Relaxed structures: Fm-3m MgO(100) on F-43m LuNiSb(110)

6 cells of MgO(100) on 2 of LuNiSb(110), with [011] along [001]; the film is strained by +4.7% and −1.2% in the plane and −0.8% along its normal. The learned potential PET-MAD placed the film on the substrate, for up to three pairs of terminations. DFT then relaxed up to 6 Å on each side of the interface, with the rest of the substrate held and the rest of the film rigid, and the same atoms of each slab alone.

The interface (22 Lu, 54 Mg, 22 Ni, 54 O and 22 Sb atoms), relaxed in r2SCAN+rVV10:
174
Lattice="0 6.1986 0 -8.7661 0 0 0 0 56" pbc="T T F"
Sb -4.384 3.116 7.302
Sb -0.001 3.116 7.302
Lu -4.383 0.015 7.389
Lu 0 0.015 7.389
Ni -6.574 4.602 7.538
Ni -2.191 4.602 7.538
Sb -6.575 0.011 9.579
Sb -2.192 0.011 9.579
Ni -4.383 1.529 9.593
Ni 0 1.529 9.593
Lu -6.575 3.095 9.568
Lu -2.192 3.095 9.568
Sb -4.383 3.094 11.777
Sb 0 3.094 11.777
Ni -6.575 4.648 11.772
Ni -2.192 4.648 11.772
Lu -4.383 6.194 11.779
Lu 0 6.194 11.779
Sb -6.575 0 13.962
Sb -2.192 0 13.962
Ni -4.383 1.55 13.962
Ni 0 1.55 13.962
Lu -6.575 3.099 13.962
Lu -2.192 3.099 13.962
Lu -4.383 0 16.154
Lu 0 0 16.154
Sb -4.383 3.099 16.154
Sb 0 3.099 16.154
Ni -6.575 4.649 16.154
Ni -2.192 4.649 16.154
Sb -6.575 0 18.346
Sb -2.192 0 18.346
Ni -4.383 1.55 18.346
Ni 0 1.55 18.346
Lu -6.575 3.099 18.346
Lu -2.192 3.099 18.346
Lu -4.383 0 20.537
Lu 0 0 20.537
Sb -4.383 3.099 20.537
Sb 0 3.099 20.537
Ni -6.575 4.649 20.537
Ni -2.192 4.649 20.537
Sb -6.575 0 22.729
Sb -2.192 0 22.729
Ni -4.383 1.55 22.729
Ni 0 1.55 22.729
Lu -6.575 3.099 22.729
Lu -2.192 3.099 22.729
Sb -8.765 3.094 24.905
Sb -4.385 3.094 24.905
Ni -6.574 4.657 24.905
Ni -2.192 4.655 24.899
Lu -8.753 6.189 24.931
Lu -4.396 6.189 24.931
Sb -2.191 0.026 27.114
Ni -4.379 1.514 27.07
Ni -0.004 1.514 27.07
Lu -6.574 3.125 27.08
Lu -2.191 3.081 27.069
Sb -6.574 0.051 27.202
Ni -2.191 4.554 29.056
Ni -6.574 4.646 29.175
Sb -8.739 3.096 29.256
Sb -4.41 3.096 29.256
Lu -4.259 0.014 29.456
Lu -0.124 0.014 29.456
O -3.704 0.106 31.683
O -0.678 0.106 31.683
O -6.574 0.123 32.027
Mg -8.009 1.759 32.025
Mg -5.139 1.759 32.025
Mg -2.191 1.774 31.975
Mg -2.191 4.688 31.95
Mg -7.995 4.69 32.072
Mg -5.153 4.69 32.072
O -6.574 3.222 32.185
O -3.639 3.231 32.196
O -0.743 3.231 32.196
Mg -6.574 0.132 34.114
Mg -3.654 0.124 34.145
Mg -0.727 0.124 34.145
O -8.051 1.644 34.145
O -5.097 1.644 34.145
O -2.191 1.611 34.104
O -2.191 4.839 34.112
Mg -6.574 3.215 34.175
Mg -3.645 3.227 34.158
Mg -0.736 3.227 34.158
O -8.047 4.805 34.152
O -5.101 4.805 34.152
O -6.574 0.127 36.23
O -3.649 0.127 36.233
O -0.733 0.127 36.233
Mg -8.036 1.663 36.219
Mg -5.112 1.663 36.219
Mg -2.191 1.663 36.218
O -6.574 3.224 36.222
O -3.643 3.224 36.215
O -0.739 3.224 36.215
Mg -8.034 4.787 36.22
Mg -5.114 4.787 36.22
Mg -2.191 4.787 36.218
Mg -6.574 0.126 38.3
Mg -3.652 0.126 38.3
Mg -0.73 0.126 38.3
O -8.035 1.675 38.3
O -5.113 1.675 38.3
O -2.191 1.675 38.3
Mg -6.574 3.225 38.3
Mg -3.652 3.225 38.3
Mg -0.73 3.225 38.3
O -8.035 4.775 38.3
O -5.113 4.775 38.3
O -2.191 4.775 38.3
O -6.574 0.126 40.376
O -3.652 0.126 40.376
O -0.73 0.126 40.376
Mg -8.035 1.675 40.376
Mg -5.113 1.675 40.376
Mg -2.191 1.675 40.376
O -6.574 3.225 40.376
O -3.652 3.225 40.376
O -0.73 3.225 40.376
Mg -8.035 4.775 40.376
Mg -5.113 4.775 40.376
Mg -2.191 4.775 40.376
Mg -6.574 0.126 42.451
Mg -3.652 0.126 42.451
Mg -0.73 0.126 42.451
O -8.035 1.675 42.451
O -5.113 1.675 42.451
O -2.191 1.675 42.451
Mg -6.574 3.225 42.451
Mg -3.652 3.225 42.451
Mg -0.73 3.225 42.451
O -8.035 4.775 42.451
O -5.113 4.775 42.451
O -2.191 4.775 42.451
O -6.576 0.125 44.513
O -3.654 0.125 44.513
O -0.732 0.125 44.513
Mg -8.038 1.675 44.529
Mg -5.116 1.675 44.529
Mg -2.193 1.675 44.529
O -6.576 3.224 44.513
O -3.654 3.224 44.513
O -0.732 3.224 44.513
Mg -8.038 4.774 44.529
Mg -5.116 4.774 44.529
Mg -2.193 4.774 44.529
Mg -6.576 0.126 46.604
Mg -3.654 0.126 46.604
Mg -0.732 0.126 46.604
O -8.038 1.675 46.586
O -5.116 1.675 46.586
O -2.194 1.675 46.586
Mg -6.576 3.225 46.604
Mg -3.654 3.225 46.604
Mg -0.732 3.225 46.604
O -8.038 4.774 46.586
O -5.116 4.774 46.586
O -2.194 4.774 46.586
O -6.577 0.125 48.692
O -3.655 0.125 48.692
O -0.733 0.125 48.692
Mg -8.038 1.675 48.671
Mg -5.116 1.675 48.671
Mg -2.194 1.675 48.671
O -6.577 3.224 48.692
O -3.655 3.224 48.692
O -0.733 3.224 48.692
Mg -8.038 4.774 48.671
Mg -5.116 4.774 48.671
Mg -2.194 4.774 48.671

The strained slab of Fm-3m MgO(100) alone (54 Mg and 54 O atoms), relaxed in r2SCAN+rVV10:
108
Lattice="0 6.1986 0 -8.7661 0 0 0 0 30.24" pbc="T T F"
O -6.572 0.15 6.786
O -3.65 0.15 6.786
O -0.728 0.15 6.786
Mg -8.033 1.7 6.829
Mg -5.111 1.7 6.829
Mg -2.189 1.7 6.829
O -6.572 3.25 6.786
O -3.65 3.25 6.786
O -0.728 3.25 6.786
Mg -8.033 4.799 6.829
Mg -5.111 4.799 6.829
Mg -2.189 4.799 6.829
Mg -6.572 0.15 8.884
Mg -3.65 0.15 8.884
Mg -0.728 0.15 8.884
O -8.033 1.7 8.892
O -5.111 1.7 8.892
O -2.189 1.7 8.892
Mg -6.572 3.25 8.884
Mg -3.65 3.25 8.884
Mg -0.728 3.25 8.884
O -8.033 4.799 8.892
O -5.111 4.799 8.892
O -2.189 4.799 8.892
O -6.572 0.15 10.966
O -3.65 0.15 10.966
O -0.728 0.15 10.966
Mg -8.033 1.7 10.967
Mg -5.111 1.7 10.967
Mg -2.189 1.7 10.967
O -6.572 3.25 10.966
O -3.65 3.25 10.966
O -0.728 3.25 10.966
Mg -8.033 4.799 10.967
Mg -5.111 4.799 10.967
Mg -2.189 4.799 10.967
Mg -6.572 0.15 13.045
Mg -3.65 0.15 13.045
Mg -0.728 0.15 13.045
O -8.033 1.7 13.045
O -5.111 1.7 13.045
O -2.189 1.7 13.045
Mg -6.572 3.25 13.045
Mg -3.65 3.25 13.045
Mg -0.728 3.25 13.045
O -8.033 4.799 13.045
O -5.111 4.799 13.045
O -2.189 4.799 13.045
O -6.572 0.15 15.12
O -3.65 0.15 15.12
O -0.728 0.15 15.12
Mg -8.033 1.7 15.12
Mg -5.111 1.7 15.12
Mg -2.189 1.7 15.12
O -6.572 3.25 15.12
O -3.65 3.25 15.12
O -0.728 3.25 15.12
Mg -8.033 4.799 15.12
Mg -5.111 4.799 15.12
Mg -2.189 4.799 15.12
Mg -6.572 0.15 17.196
Mg -3.65 0.15 17.196
Mg -0.728 0.15 17.196
O -8.033 1.7 17.196
O -5.111 1.7 17.196
O -2.189 1.7 17.196
Mg -6.572 3.25 17.196
Mg -3.65 3.25 17.196
Mg -0.728 3.25 17.196
O -8.033 4.799 17.196
O -5.111 4.799 17.196
O -2.189 4.799 17.196
O -6.574 0.15 19.258
O -3.652 0.15 19.258
O -0.73 0.15 19.258
Mg -8.035 1.7 19.273
Mg -5.113 1.7 19.273
Mg -2.191 1.7 19.273
O -6.574 3.249 19.258
O -3.652 3.249 19.258
O -0.73 3.249 19.258
Mg -8.035 4.799 19.273
Mg -5.113 4.799 19.273
Mg -2.191 4.799 19.273
Mg -6.574 0.151 21.349
Mg -3.652 0.151 21.349
Mg -0.73 0.151 21.349
O -8.036 1.699 21.331
O -5.114 1.699 21.331
O -2.192 1.699 21.331
Mg -6.574 3.25 21.349
Mg -3.652 3.25 21.349
Mg -0.73 3.25 21.349
O -8.036 4.798 21.331
O -5.114 4.798 21.331
O -2.192 4.798 21.331
O -6.574 0.15 23.436
O -3.652 0.15 23.436
O -0.73 0.15 23.436
Mg -8.035 1.7 23.415
Mg -5.113 1.7 23.415
Mg -2.191 1.7 23.415
O -6.574 3.249 23.436
O -3.652 3.249 23.436
O -0.73 3.249 23.436
Mg -8.035 4.799 23.415
Mg -5.113 4.799 23.415
Mg -2.191 4.799 23.415
